Relaxed structures: Sr2HfTe4

Films of Sr2HfTe4 with (010) faces were cut to different thicknesses. Each has the bulk's composition, and bare surfaces. Indices refer to the conventional cell of the ordered crystal (Pbam). The in-plane lattice was held at the bulk's, and all atoms relaxed.

Sr2HfTe4 (Pbam), relaxed in HSE06 (VASP):
{"group": "Pbam", "cell": {"a": 8.237, "b": 13.402, "c": 4.439}, "sites": [["Hf", "2b", 0, 0, 0.5], ["Sr", "4g", 0.0953, 0.3198, 0], ["Te", "4g", 0.2237, 0.0503, 0], ["Te", "4h", 0.1187, 0.8002, 0.5]]}

The (010) surface of Sr2HfTe4 (Pbam), 6.6 Å film, relaxed in HSE06 (VASP):
7
Lattice="4.4389 0 0 0 8.237 0 0 0 18.323" pbc="T T F"
Te 2.219 7.106 6.547
Sr 0 5.027 7.225
Te 0 1.785 8.214
Hf 2.219 0 9.161
Te 0 6.452 10.109
Sr 0 3.21 11.098
Te 2.219 1.131 11.776

The (010) surface of Sr2HfTe4 (Pbam), 6.6 Å film, relaxed in PBEsol (VASP):
7
Lattice="4.3911 0 0 0 8.1779 0 0 0 18.323" pbc="T T F"
Te 2.196 7.065 6.554
Sr 0 4.991 7.253
Te 0 1.774 8.208
Hf 2.196 0 9.161
Te 0 6.404 10.115
Sr 0 3.187 11.07
Te 2.196 1.113 11.769

The (010) surface of Sr2HfTe4 (Pbam), 6.6 Å film, relaxed in r2SCAN (VASP):
7
Lattice="4.4461 0 0 0 8.2388 0 0 0 18.323" pbc="T T F"
Te 2.223 7.106 6.537
Sr 0 5.017 7.209
Te 0 1.796 8.218
Hf 2.223 0 9.161
Te 0 6.442 10.105
Sr 0 3.222 11.113
Te 2.223 1.133 11.786

The (010) surface of Sr2HfTe4 (Pbam), 13.1 Å film, relaxed in HSE06 (VASP):
14
Lattice="4.4389 0 0 0 8.237 0 0 0 24.8869" pbc="T T F"
Te 2.219 7.057 6.384
Sr 0 4.977 7.165
Te 0 1.864 8.329
Hf 2.219 8.227 8.94
Te 0 6.491 9.933
Sr 0 3.349 11.56
Te 2.219 0.984 11.662
Te 2.219 5.102 13.224
Sr 0 7.467 13.327
Te 0 2.372 14.954
Hf 2.219 4.108 15.947
Te 0 5.982 16.558
Sr 0 0.859 17.722
Te 2.219 2.939 18.503

The (010) surface of Sr2HfTe4 (Pbam), 13.1 Å film, relaxed in PBEsol (VASP):
14
Lattice="4.3911 0 0 0 8.1779 0 0 0 24.8869" pbc="T T F"
Te 2.196 7.017 6.46
Sr 0 4.951 7.26
Te 0 1.855 8.386
Hf 2.196 8.17 9.009
Te 0 6.44 10.013
Sr 0 3.312 11.537
Te 2.196 0.967 11.719
Te 2.196 5.055 13.168
Sr 0 7.401 13.35
Te 0 2.351 14.874
Hf 2.196 4.081 15.878
Te 0 5.944 16.501
Sr 0 0.862 17.627
Te 2.196 2.928 18.426

The (010) surface of Sr2HfTe4 (Pbam), 13.1 Å film, relaxed in r2SCAN (VASP):
14
Lattice="4.4461 0 0 0 8.2388 0 0 0 24.8869" pbc="T T F"
Te 2.223 7.063 6.363
Sr 0 4.972 7.136
Te 0 1.868 8.31
Hf 2.223 8.227 8.929
Te 0 6.476 9.919
Sr 0 3.36 11.551
Te 2.223 0.989 11.656
Te 2.223 5.109 13.231
Sr 0 7.479 13.335
Te 0 2.357 14.968
Hf 2.223 4.108 15.958
Te 0 5.987 16.577
Sr 0 0.853 17.75
Te 2.223 2.943 18.524

The (010) surface of Sr2HfTe4 (Pbam), 19.7 Å film, relaxed in HSE06 (VASP):
21
Lattice="4.4389 0 0 0 8.237 0 0 0 31.4509" pbc="T T F"
Te 2.219 7.049 6.315
Sr 0 4.97 7.104
Te 0 1.856 8.273
Hf 2.219 8.209 8.869
Te 0 6.488 9.867
Sr 0 3.302 11.501
Te 2.219 0.958 11.604
Te 2.219 5.112 13.061
Sr 0 7.486 13.299
Te 0 2.277 15.044
Hf 2.219 4.119 15.725
Te 0 5.96 16.407
Sr 0 0.751 18.152
Te 2.219 3.125 18.39
Te 2.219 7.279 19.847
Sr 0 4.935 19.95
Te 0 1.749 21.583
Hf 2.219 0.028 22.582
Te 0 6.381 23.177
Sr 0 3.267 24.346
Te 2.219 1.188 25.136

The (010) surface of Sr2HfTe4 (Pbam), 19.7 Å film, relaxed in PBEsol (VASP):
21
Lattice="4.3911 0 0 0 8.1779 0 0 0 31.4509" pbc="T T F"
Te 2.196 7.005 6.46
Sr 0 4.94 7.269
Te 0 1.847 8.4
Hf 2.196 8.153 9.008
Te 0 6.435 10.018
Sr 0 3.269 11.56
Te 2.196 0.945 11.729
Te 2.196 5.08 13.075
Sr 0 7.42 13.386
Te 0 2.258 15.019
Hf 2.196 4.089 15.725
Te 0 5.92 16.432
Sr 0 0.758 18.064
Te 2.196 3.097 18.376
Te 2.196 7.233 19.722
Sr 0 4.908 19.891
Te 0 1.743 21.433
Hf 2.196 0.025 22.443
Te 0 6.331 23.051
Sr 0 3.238 24.182
Te 2.196 1.173 24.991

The (010) surface of Sr2HfTe4 (Pbam), 19.7 Å film, relaxed in r2SCAN (VASP):
21
Lattice="4.4461 0 0 0 8.2388 0 0 0 31.4509" pbc="T T F"
Te 2.223 7.058 6.272
Sr 0 4.968 7.049
Te 0 1.862 8.228
Hf 2.223 8.213 8.843
Te 0 6.472 9.83
Sr 0 3.318 11.46
Te 2.223 0.969 11.584
Te 2.223 5.115 13.052
Sr 0 7.495 13.295
Te 0 2.266 15.04
Hf 2.223 4.119 15.725
Te 0 5.973 16.411
Sr 0 0.744 18.156
Te 2.223 3.123 18.399
Te 2.223 7.27 19.867
Sr 0 4.921 19.991
Te 0 1.766 21.621
Hf 2.223 0.025 22.608
Te 0 6.377 23.222
Sr 0 3.271 24.402
Te 2.223 1.18 25.179
